Relaxed structures from a DFT study of these cases:
- an O vacancy with added 2 H near the interface of amorphous HfO2 on amorphous InGa3Zn2O8
- an O vacancy near the interface of amorphous HfO2 on amorphous InGa3Zn2O8

They can include metastable forms and reference structures, such as a clean host or a free molecule. Learned potentials proposed many of the starting structures, and made any amorphous part.

A periodic cell (Ga30H2Hf40In10O159Zn20, charge +4), relaxed in HSE06:
261
Lattice="11 0 0 0 11 0 0 0 25.96" pbc="T T T"
Ga 0.914 4.777 0.262
O 0.694 1.287 0.374
Ga 1.881 9.285 0.576
O 4.589 5.677 0.716
O 0.708 7.894 0.747
O 4.36 10.966 0.666
O 3.555 8.426 0.904
Zn 4.81 1.867 1.04
O 10.31 5.771 0.969
In 9.754 2.429 1.094
O 7.718 9.937 1.318
Zn 7.311 0.831 1.718
O 1.893 5.479 1.717
O 7.261 5.855 1.693
Zn 7.158 7.947 1.799
In 9.807 9.841 1.843
O 1.042 10.309 1.915
Ga 1.435 1.287 2.122
Zn 5.782 4.585 2.134
Ga 4.558 9.773 2.115
O 3.191 2.017 2.207
O 6.26 2.622 2.158
Ga 0.549 6.751 2.285
O 9.152 7.804 2.309
O 0.626 3.036 2.351
O 9.357 0.862 2.462
Ga 8.95 5.566 2.55
In 3.495 6.793 2.457
O 8.915 3.692 2.561
Zn 2.717 3.839 2.735
O 5.278 8.083 2.857
O 5.794 0.064 3.018
O 1.73 7.86 3.16
O 4.286 4.986 3.398
O 3.356 10.155 3.457
O 10.628 5.773 3.565
Zn 4.046 0.99 3.738
Zn 7.575 2.843 3.658
Ga 1.513 9.671 3.715
Ga 0.242 4.062 3.867
O 1.183 0.768 4.036
O 10.313 9.682 4.001
O 8.199 6.107 4.266
In 10.098 0.833 4.482
In 9.082 7.997 4.465
Ga 6.777 10.694 4.503
O 1.963 4.288 4.574
Ga 5.476 7.94 4.707
O 7.132 8.93 4.695
O 8.029 1.057 4.915
O 3.486 7 4.914
O 10.305 2.985 5.02
O 6.605 3.615 5.103
Ga 3.478 5.162 5.168
O 3.695 1.9 5.341
Ga 7.208 5.258 5.508
O 1.645 9.437 5.595
O 5.894 6.497 5.718
O 5.931 0.291 6.028
In 1.885 1.212 6.016
Zn 5.032 2.975 6.146
Ga 2.807 8.171 6.13
O 9.737 7.976 6.443
O 4.617 8.8 6.358
O 10.79 0.378 6.543
Ga 7.457 1.26 6.741
Zn 0.022 9.396 6.672
Ga 10.473 3.471 6.771
O 4.067 4.615 6.853
O 7.935 5.301 7.233
Ga 4.776 10.483 7.151
O 1.027 2.631 7.315
O 10.572 5.22 7.268
Zn 5.671 7.324 7.398
O 3.059 0.057 7.476
O 9.055 2.437 7.515
O 6.279 2.425 7.586
Ga 9.155 6.658 7.559
O 2.077 7.625 7.74
O 8.284 10.893 7.77
Ga 9.897 0.779 8.152
Zn 0.972 6.051 8.155
O 7.35 7.742 8.3
In 7.645 3.738 8.613
O 0.434 9.923 8.69
O 5.748 10.469 8.726
Ga 4.213 4.811 8.758
Ga 7.453 9.538 8.797
Zn 1.87 2.706 8.948
O 4.544 6.802 8.907
Ga 2.23 10.427 8.982
Zn 5.392 1.781 9.241
O 3.78 3.042 9.229
O 10.174 7.011 9.166
O 2.383 5.622 9.537
Ga 2.861 7.546 9.475
O 5.996 4.772 9.648
Ga 10.687 8.758 9.939
O 3.433 9.319 9.889
O 1.943 0.891 10.021
O 9.913 1.194 9.982
O 8.901 9.391 10.041
O 7.122 2.229 10.105
In 6.288 6.791 10.198
O 8.84 4.351 10.256
Ga 9.495 6.013 10.597
O 1.294 7.902 10.598
O 6.357 8.917 10.617
O 1.194 3.326 10.671
Ga 4.972 10.139 10.66
O 4.769 0.921 10.858
Ga 8.351 1.266 11.026
Zn 0.438 0.381 11.053
In 3.182 2.133 11.328
Ga 1.827 5.038 11.253
O 8.116 6.962 11.285
Zn 7.14 3.704 11.505
O 10.888 5.413 11.641
Ga 7.969 8.889 11.604
In 10.378 3.196 11.655
O 3.389 4.15 11.807
O 10.885 9.613 11.795
O 5.046 6.807 11.957
O 7.86 10.863 12.094
O 8.536 2.598 12.385
Ga 1.034 8.187 12.462
Ga 4.64 5.175 12.575
O 10.783 1.212 12.656
O 2.019 6.369 12.767
O 5.128 10.101 12.813
O 2.533 1.075 13.01
O 6.007 4.02 13.014
Zn 5.648 8.171 13.209
Zn 9.797 10.582 13.163
O 0.703 3.669 13.402
O 7.548 8.591 13.392
O 10.583 7.548 13.507
Hf 0.235 5.619 13.744
Zn 3.356 10.416 13.666
O 2.236 8.743 13.809
Hf 6.657 0.15 13.877
Hf 1.074 1.822 14.173
O 4.05 5.233 14.404
O 9.325 5.348 14.386
Zn 8.753 7.385 14.362
O 5.273 1.661 14.525
Hf 3.103 7.061 14.681
O 8.581 10.732 14.651
Hf 5.216 3.707 14.965
O 4.922 7.863 14.98
O 0.365 0.101 15.229
O 10.233 2.498 15.294
O 1.451 5.923 15.31
Hf 8.622 3.819 15.437
O 5.887 10.389 15.498
O 2.397 2.328 15.618
O 3.078 10.535 15.649
O 7.687 1.91 15.657
O 6.759 4.66 15.731
Hf 9.559 0.746 16.084
H 0.045 3.519 16.214
O 7.932 7.533 16.216
Hf 4.481 0.823 16.288
H 7.114 1.71 16.445
Hf 1.344 9.622 16.372
O 2.665 7.725 16.642
Hf 6.166 8.66 16.557
O 10.944 7.925 16.676
O 4.577 3.142 16.792
O 0.453 4.04 16.947
O 8.865 4.44 17.227
Hf 1.058 6.296 17.262
Hf 2.269 3.008 17.447
O 10.249 10.297 17.432
O 6.053 1.057 17.609
Hf 7.098 5.681 17.612
O 5.487 7.034 17.601
Hf 9.219 8.385 17.775
O 7.575 9.607 17.82
O 9.406 1.752 17.882
O 4.973 9.561 18.014
O 3.477 1.45 18.059
O 2.455 4.935 18.129
O 2.016 10.032 18.086
O 0.928 1.901 18.519
Hf 3.752 7.944 18.544
O 6.259 4.411 18.746
O 8.332 6.792 18.73
Hf 5.37 2.642 18.829
Hf 10.262 3.53 18.771
O 10.883 5.66 18.829
O 1.745 7.424 19.029
Hf 10.191 0.4 19.223
Hf 6.551 10.829 19.312
O 10.242 8.352 19.517
Hf 2.805 0.274 19.572
O 7.036 1.934 19.824
O 3.924 6.401 19.865
O 8.893 4.375 19.971
O 4.782 0.822 20.081
Hf 1.839 5.562 20.074
O 3.361 9.326 20.15
O 8.519 10.659 20.084
O 0.792 3.841 20.295
O 0.832 10.792 20.297
Hf 9.541 6.312 20.416
O 9.93 2.028 20.453
O 4.412 3.424 20.453
Hf 0.954 8.72 20.623
O 6.275 9.647 20.984
O 2.481 1.637 21.117
Hf 7.788 3.156 21.271
O 0.463 6.709 21.283
O 8.236 7.571 21.33
Hf 4.715 5.258 21.418
Hf 0.623 2.202 21.562
O 6.706 4.841 21.749
Hf 8.256 9.512 21.845
O 2.652 5.448 21.884
Hf 4.469 8.96 21.955
O 10.414 9.376 21.964
Hf 4.332 1.954 22.072
O 5.395 7.107 22.106
O 2.361 8.335 22.166
O 9.166 5.426 22.302
O 6.329 2.111 22.488
O 4.265 10.895 22.527
Hf 7.343 6.561 22.907
O 8.768 2.728 22.974
O 4.324 3.904 22.978
O 0.531 3.405 23.124
O 0.536 0.864 23.229
Hf 1.692 6.699 23.193
O 7.376 8.577 23.494
O 8.804 10.653 23.5
Hf 10.787 10.087 23.811
Hf 9.706 4.329 23.918
O 3.242 1.654 24.03
O 0.367 8.123 23.99
O 4.375 8.872 24.044
Hf 7.167 2.127 24.422
O 3.214 6.317 24.423
O 5.911 5.87 24.451
O 6.143 0.223 24.641
O 0.38 5.717 24.551
O 8.656 6.331 24.596
Hf 3.982 10.809 24.592
Hf 1.335 2.148 24.68
Hf 4.215 4.419 24.898
O 1.976 10.209 24.959
O 8.105 3.817 25.114
Hf 7.583 9.907 25.158
O 5.48 2.92 25.414
Hf 10.246 7.291 25.445
Hf 4.762 7.391 25.376
O 10.739 3.435 25.536
O 2.39 3.771 25.515
O 9.693 9.344 25.558
Zn 7.308 5.413 25.81
O 8.262 1.188 25.876
O 6.439 8.287 25.928

A periodic cell (Ga30H2Hf40In10O159Zn20, charge +2), relaxed in HSE06:
261
Lattice="11 0 0 0 11 0 0 0 25.96" pbc="T T T"
Ga 0.905 4.803 0.227
O 0.669 1.299 0.364
Ga 1.86 9.299 0.565
O 4.568 5.7 0.72
O 4.336 10.97 0.651
O 0.672 7.921 0.756
O 3.528 8.436 0.896
Zn 4.789 1.87 1.02
O 10.297 5.792 0.956
In 9.742 2.436 1.085
O 7.704 9.95 1.315
Zn 7.296 0.846 1.705
O 1.872 5.479 1.699
O 7.233 5.856 1.692
Zn 7.125 7.953 1.792
In 9.784 9.842 1.839
O 1.026 10.32 1.912
Ga 1.409 1.286 2.116
O 6.244 2.617 2.147
Zn 5.758 4.58 2.124
Ga 4.53 9.776 2.101
O 3.167 2.015 2.188
Ga 0.536 6.749 2.275
O 9.105 7.799 2.31
O 0.603 3.029 2.363
In 3.484 6.78 2.446
O 9.342 0.872 2.46
O 8.897 3.704 2.547
Ga 8.926 5.58 2.545
Zn 2.68 3.833 2.724
O 5.249 8.084 2.854
O 5.769 0.064 2.996
O 1.722 7.858 3.143
O 4.261 4.959 3.386
O 3.336 10.16 3.452
O 10.609 5.775 3.553
Zn 4.033 0.997 3.724
Zn 7.567 2.848 3.65
Ga 1.496 9.668 3.709
Ga 0.206 4.06 3.874
O 1.16 0.763 4.036
O 10.28 9.68 3.982
O 8.179 6.091 4.271
In 10.073 0.826 4.491
In 9.046 7.993 4.462
Ga 6.746 10.692 4.487
O 1.932 4.283 4.564
Ga 5.444 7.936 4.709
O 7.098 8.928 4.676
O 8.004 1.038 4.918
O 3.463 6.964 4.889
O 10.264 2.981 5.019
O 6.58 3.617 5.076
Ga 3.465 5.126 5.165
O 3.67 1.946 5.299
Ga 7.186 5.248 5.52
O 1.593 9.38 5.572
O 5.876 6.498 5.714
O 5.877 0.289 5.992
In 1.86 1.27 5.995
Zn 5.034 2.957 6.149
Ga 2.763 8.123 6.104
O 4.57 8.77 6.342
O 9.688 7.974 6.428
O 10.771 0.377 6.542
Zn 10.981 9.384 6.665
Ga 7.432 1.213 6.756
Ga 10.414 3.466 6.784
O 4.068 4.595 6.849
Ga 4.72 10.462 7.117
O 10.493 5.233 7.214
O 1.012 2.681 7.283
O 7.86 5.291 7.259
O 2.996 0.06 7.408
Zn 5.647 7.291 7.415
O 9.03 2.388 7.514
O 6.268 2.403 7.577
Ga 9.06 6.689 7.572
O 2.027 7.567 7.696
O 8.257 10.846 7.781
Zn 0.884 6.026 8.147
Ga 9.868 0.727 8.178
O 7.335 7.749 8.279
In 7.629 3.693 8.652
O 0.354 9.919 8.671
O 5.703 10.508 8.66
Ga 4.193 4.754 8.777
Zn 1.842 2.692 8.931
O 4.524 6.722 8.912
Ga 7.369 9.534 8.853
Ga 2.162 10.419 8.919
O 10.137 7.052 9.138
Zn 5.381 1.615 9.2
O 3.768 2.985 9.198
Ga 2.801 7.499 9.432
O 2.314 5.596 9.509
O 5.987 4.688 9.739
O 3.394 9.271 9.695
O 1.906 0.866 9.984
O 9.876 1.154 10.008
Ga 10.641 8.776 9.973
O 7.094 2.128 10.081
O 9.033 4.311 10.052
O 8.852 9.429 10.122
In 6.234 6.738 10.256
Ga 9.463 5.999 10.544
O 1.131 3.307 10.616
O 1.259 7.899 10.586
O 6.307 8.927 10.551
O 4.712 0.861 10.848
Ga 4.787 10.039 10.766
Zn 0.448 0.435 11.118
Ga 8.324 1.202 11.079
Ga 1.747 5.015 11.236
O 8.082 6.939 11.23
In 3.165 2.116 11.312
Zn 6.782 3.436 11.545
In 10.289 3.205 11.559
O 10.851 5.442 11.618
Ga 7.871 8.922 11.646
O 3.311 4.145 11.752
O 10.942 9.624 11.823
O 5.031 6.67 11.986
O 7.676 10.91 12.202
O 8.432 2.652 12.313
Ga 0.992 8.116 12.475
O 4.548 9.693 12.566
O 10.699 1.249 12.68
Ga 4.555 5.073 12.659
O 1.975 6.378 12.768
O 2.427 1.096 12.971
O 5.715 3.707 13.085
Zn 5.528 8.163 13.205
O 0.658 3.686 13.275
H 7.02 6.09 13.372
O 10.466 7.496 13.444
O 7.447 8.496 13.363
Zn 10.098 10.486 13.363
Zn 3.152 10.398 13.628
Hf 0.146 5.581 13.744
H 6.87 5.805 14.046
O 1.979 8.691 13.998
Hf 7.011 0.408 14.139
Hf 1.048 1.944 14.2
Zn 8.686 7.345 14.334
O 3.981 5.195 14.45
O 9.294 5.249 14.434
Hf 3.016 7.007 14.695
O 8.736 10.485 14.729
O 5.235 1.557 14.842
O 4.857 7.782 14.995
O 0.37 0.073 15.162
Hf 4.99 3.566 15.159
O 7.863 1.792 15.312
O 10.312 2.472 15.305
O 1.369 5.87 15.29
O 6.022 10.232 15.354
O 2.463 2.665 15.467
Hf 8.642 3.712 15.493
O 2.979 10.512 15.583
O 6.693 4.447 15.8
Hf 9.592 0.768 16.066
O 7.935 7.454 16.207
Hf 1.284 9.533 16.309
Hf 4.58 0.358 16.421
Hf 6.173 8.517 16.465
O 2.594 7.658 16.637
O 10.884 7.87 16.686
O 4.439 3.481 17.073
O 0.474 4.084 17.094
O 8.813 4.401 17.295
Hf 0.984 6.177 17.261
Hf 2.255 3.098 17.376
O 10.23 10.272 17.423
O 5.478 7.012 17.643
O 4.793 9.579 17.64
O 6.057 1.033 17.696
Hf 7.059 5.579 17.654
Hf 9.173 8.358 17.781
O 3.463 1.406 17.912
O 9.414 1.757 17.857
O 7.481 9.525 17.873
O 2.013 9.96 18.031
O 2.486 5.039 18.156
O 0.983 1.8 18.525
Hf 3.676 7.964 18.484
Hf 10.298 3.547 18.71
O 8.297 6.749 18.731
Hf 5.319 2.639 18.815
O 6.316 4.389 18.933
O 10.858 5.701 18.909
O 1.71 7.453 19.063
Hf 10.249 0.421 19.177
Hf 6.64 10.917 19.344
Hf 2.751 0.317 19.468
O 10.183 8.337 19.538
O 7.046 1.93 19.865
O 3.912 6.455 19.88
O 4.745 0.867 20.05
O 8.942 4.368 20.017
Hf 1.836 5.592 20.073
O 3.462 9.37 20.062
O 8.567 10.681 20.085
O 0.852 3.829 20.261
O 0.841 10.742 20.271
O 9.962 2.014 20.438
O 4.359 3.433 20.447
Hf 9.512 6.317 20.421
Hf 0.91 8.707 20.598
O 6.29 9.698 20.983
O 2.458 1.604 21.105
Hf 7.769 3.202 21.244
O 0.439 6.715 21.325
O 8.199 7.592 21.336
Hf 4.708 5.281 21.376
Hf 0.624 2.236 21.535
O 6.687 4.869 21.776
Hf 8.258 9.531 21.838
O 2.659 5.481 21.891
Hf 4.468 8.985 21.895
Hf 4.308 1.96 22.034
O 10.392 9.384 21.979
O 5.386 7.133 22.105
O 2.361 8.366 22.109
O 9.136 5.468 22.333
O 6.298 2.127 22.494
O 4.269 10.905 22.516
Hf 7.32 6.589 22.911
O 8.745 2.754 22.956
O 4.308 3.92 22.962
O 0.508 3.424 23.12
O 0.519 0.884 23.223
Hf 1.687 6.742 23.169
O 7.367 8.607 23.502
O 8.787 10.684 23.503
Hf 10.771 10.115 23.805
Hf 9.688 4.338 23.904
O 3.218 1.662 24.016
O 0.379 8.158 23.999
O 4.348 8.881 24.021
Hf 7.144 2.146 24.4
O 3.188 6.333 24.43
O 0.367 5.742 24.53
O 5.884 5.888 24.457
O 6.126 0.242 24.645
O 8.625 6.37 24.62
Hf 3.969 10.817 24.566
Hf 1.318 2.161 24.666
Hf 4.199 4.438 24.867
O 1.96 10.23 24.955
O 8.084 3.835 25.1
Hf 7.568 9.926 25.151
O 5.461 2.939 25.409
Hf 10.235 7.308 25.427
Hf 4.734 7.412 25.361
O 10.725 3.456 25.533
O 2.375 3.786 25.496
O 9.676 9.361 25.555
Zn 7.287 5.426 25.807
O 8.247 1.209 25.869
O 6.407 8.314 25.93

A periodic cell (Ga30H2Hf40In10O159Zn20, charge +2), relaxed in HSE06:
261
Lattice="11 0 0 0 11 0 0 0 25.96" pbc="T T T"
O 6.304 8.395 0.004
Ga 0.87 4.859 0.192
O 0.626 1.334 0.385
Ga 1.812 9.36 0.564
O 4.512 5.755 0.716
O 4.286 10.99 0.653
O 0.57 8.027 0.802
O 10.277 5.847 0.941
O 3.456 8.471 0.904
Zn 4.753 1.892 1.003
In 9.737 2.443 1.109
O 7.709 9.962 1.322
Zn 7.282 0.852 1.728
O 1.831 5.502 1.681
O 7.182 5.871 1.721
Zn 7.08 7.973 1.796
In 9.773 9.821 1.858
O 1.01 10.357 1.944
Ga 1.387 1.287 2.142
O 6.213 2.622 2.145
Zn 5.71 4.584 2.093
Ga 4.494 9.78 2.095
O 3.138 2.021 2.187
Ga 0.508 6.77 2.27
O 0.578 3.018 2.397
In 3.459 6.771 2.446
O 9.041 7.789 2.355
O 9.33 0.868 2.483
O 8.891 3.73 2.55
Ga 8.895 5.614 2.545
Zn 2.617 3.839 2.704
O 5.21 8.08 2.86
O 5.762 0.052 2.991
O 1.71 7.855 3.148
O 4.223 4.917 3.366
O 10.591 5.784 3.549
O 3.324 10.171 3.464
Zn 7.547 2.878 3.624
Zn 4.031 1.007 3.708
Ga 1.497 9.659 3.732
Ga 0.158 4.062 3.89
O 10.274 9.649 4.004
O 1.154 0.748 4.082
O 8.187 6.052 4.31
In 10.069 0.793 4.513
In 9.034 7.961 4.505
Ga 6.73 10.647 4.479
O 1.891 4.265 4.573
Ga 5.431 7.874 4.708
O 7.078 8.882 4.686
O 3.466 6.902 4.878
O 8.008 0.957 4.954
O 10.236 2.956 5.034
O 6.611 3.562 5.111
Ga 3.454 5.058 5.151
O 3.677 1.956 5.282
Ga 7.207 5.198 5.559
O 1.593 9.31 5.588
O 5.885 6.439 5.72
O 5.856 0.231 5.991
In 1.889 1.267 6.013
Ga 2.747 8.036 6.105
Zn 5.064 2.9 6.157
O 4.555 8.696 6.341
O 9.699 7.905 6.473
O 10.789 0.33 6.579
Zn 10.989 9.326 6.678
Ga 7.423 1.109 6.766
Ga 10.421 3.397 6.797
O 4.07 4.529 6.829
Ga 4.716 10.381 7.115
O 1.032 2.656 7.316
O 10.497 5.145 7.279
O 7.905 5.195 7.294
O 3.009 0.022 7.388
Zn 5.632 7.242 7.41
O 6.29 2.317 7.594
O 9.064 2.332 7.581
Ga 9.09 6.61 7.623
O 2.036 7.433 7.692
O 8.269 10.777 7.81
Ga 9.884 0.653 8.198
Zn 0.917 5.907 8.18
O 7.365 7.644 8.257
O 5.733 10.38 8.637
In 7.665 3.605 8.678
Ga 4.219 4.673 8.737
O 0.389 9.78 8.674
O 4.525 6.655 8.898
Ga 7.417 9.418 8.855
Ga 2.169 10.348 8.881
Zn 1.749 2.641 9.019
Zn 5.451 1.54 9.203
O 3.74 2.912 9.194
O 10.17 6.873 9.228
Ga 2.827 7.407 9.426
O 2.337 5.477 9.546
O 5.995 4.628 9.594
O 3.413 9.187 9.59
O 1.914 0.782 9.964
O 9.911 1.004 10.036
Ga 10.691 8.648 9.995
O 7.16 2.056 10.115
O 8.915 9.315 10.114
In 6.303 6.644 10.187
O 8.842 4.144 10.454
O 6.397 8.831 10.512
O 1.32 7.788 10.622
Ga 4.837 9.906 10.65
Ga 9.524 5.843 10.682
O 4.793 0.726 10.795
O 1.124 3.164 10.785
Ga 8.321 0.964 11.003
Zn 0.473 0.351 11.122
In 3.27 2.036 11.199
O 8.125 6.84 11.196
Ga 1.812 4.884 11.273
Zn 7.224 3.5 11.562
O 10.941 5.266 11.721
Ga 7.939 8.793 11.662
O 3.392 4.032 11.822
O 10.998 9.534 11.838
O 5.093 6.609 11.898
In 10.336 3.073 12.025
O 7.763 10.714 12.228
O 4.495 9.376 12.376
O 8.407 2.149 12.511
Ga 1.077 8.029 12.5
Ga 4.703 5.003 12.558
O 10.936 1.157 12.816
O 2.032 6.272 12.845
O 2.749 0.981 12.866
O 6.126 3.949 13.014
Zn 5.672 8.053 13.138
O 10.567 7.365 13.428
O 7.58 8.272 13.368
Zn 10.139 10.344 13.396
O 0.814 3.477 13.634
Zn 3.41 10.265 13.558
H 9.471 4.381 13.692
Hf 0.241 5.45 13.859
O 2.093 8.631 14.04
Hf 7.394 0.848 14.059
Hf 1.438 1.561 14.219
O 4.227 5.181 14.406
Zn 8.916 7.47 14.501
Hf 3.132 6.916 14.681
O 8.788 10.687 14.792
O 5.72 1.913 14.889
H 2.803 3.768 14.918
O 4.904 7.856 14.925
O 0.337 10.686 14.971
Hf 5.643 3.915 15.106
O 6.106 10.484 15.164
O 2.945 0 15.344
O 8.547 2.192 15.278
O 1.632 5.655 15.346
O 2.854 2.902 15.353
O 10.053 5.843 15.544
O 7.239 5.003 15.579
Hf 9.028 4.103 15.893
O 0.552 1.863 16.042
Hf 1.466 9.442 16.135
Hf 9.861 0.802 16.164
O 7.999 7.836 16.166
Hf 4.73 0.575 16.263
Hf 6.173 8.737 16.325
O 2.624 7.693 16.548
O 10.928 8.084 16.712
O 10.913 4.042 17.023
O 5.372 3.978 17.095
Hf 0.628 6.174 17.062
Hf 1.795 2.974 17.247
O 4.7 9.776 17.358
O 5.451 7.22 17.58
O 10.026 10.363 17.555
O 6.025 1.177 17.683
O 8.393 4.275 17.729
O 3.483 1.808 17.781
Hf 9.045 8.487 17.815
O 2.096 10.115 17.838
O 9.501 1.832 17.921
Hf 6.767 5.614 17.851
O 2.112 4.853 17.998
O 7.334 9.623 17.969
Hf 3.617 8.092 18.396
O 1.038 1.795 18.707
O 8.174 6.822 18.713
Hf 5.269 2.816 18.825
Hf 10.059 3.635 18.942
O 10.711 5.754 18.875
O 1.635 7.549 18.995
Hf 2.698 0.477 19.325
Hf 10.169 0.456 19.284
Hf 6.555 0.045 19.354
O 6.053 4.753 19.457
O 3.796 6.439 19.629
O 10.081 8.39 19.578
O 6.945 2.116 19.843
O 4.662 0.943 19.947
Hf 1.765 5.66 19.924
O 3.48 9.446 19.966
O 8.825 4.497 20.242
O 0.845 10.718 20.165
O 8.457 10.822 20.153
O 0.716 3.936 20.318
O 4.176 3.43 20.433
O 9.907 2.084 20.502
Hf 9.425 6.463 20.46
Hf 0.863 8.735 20.563
O 6.218 9.815 20.985
O 2.385 1.59 21.127
Hf 4.711 5.332 21.184
O 0.382 6.758 21.28
O 8.077 7.686 21.346
Hf 7.596 3.291 21.36
Hf 0.602 2.333 21.557
O 2.65 5.596 21.735
Hf 4.407 9.061 21.847
Hf 8.159 9.622 21.861
Hf 4.202 2.027 22.041
O 6.601 4.917 21.998
O 5.303 7.197 21.979
O 2.317 8.424 22.049
O 10.316 9.474 21.955
O 9.095 5.66 22.443
O 6.216 2.156 22.525
O 4.228 10.972 22.512
O 4.223 3.987 22.904
O 8.679 2.829 22.985
Hf 7.237 6.676 22.958
O 0.47 3.493 23.148
Hf 1.656 6.773 23.086
O 0.452 0.951 23.232
O 7.241 8.704 23.509
O 8.723 10.746 23.52
Hf 10.719 10.165 23.786
Hf 9.639 4.404 23.919
O 3.167 1.714 24.017
O 0.366 8.21 23.96
O 4.28 8.926 23.995
Hf 7.091 2.21 24.444
O 3.121 6.375 24.393
O 0.327 5.797 24.503
O 5.806 5.983 24.466
Hf 3.931 10.859 24.555
O 6.08 0.304 24.682
Hf 1.268 2.197 24.685
O 8.525 6.526 24.705
Hf 4.144 4.5 24.8
O 1.915 10.293 24.956
O 8.025 3.926 25.104
Hf 7.52 9.971 25.169
O 5.405 3.01 25.41
Hf 10.217 7.363 25.398
Hf 4.647 7.476 25.365
O 10.677 3.502 25.546
O 2.334 3.835 25.472
O 9.636 9.408 25.526
Zn 7.217 5.507 25.821
O 8.203 1.278 25.898
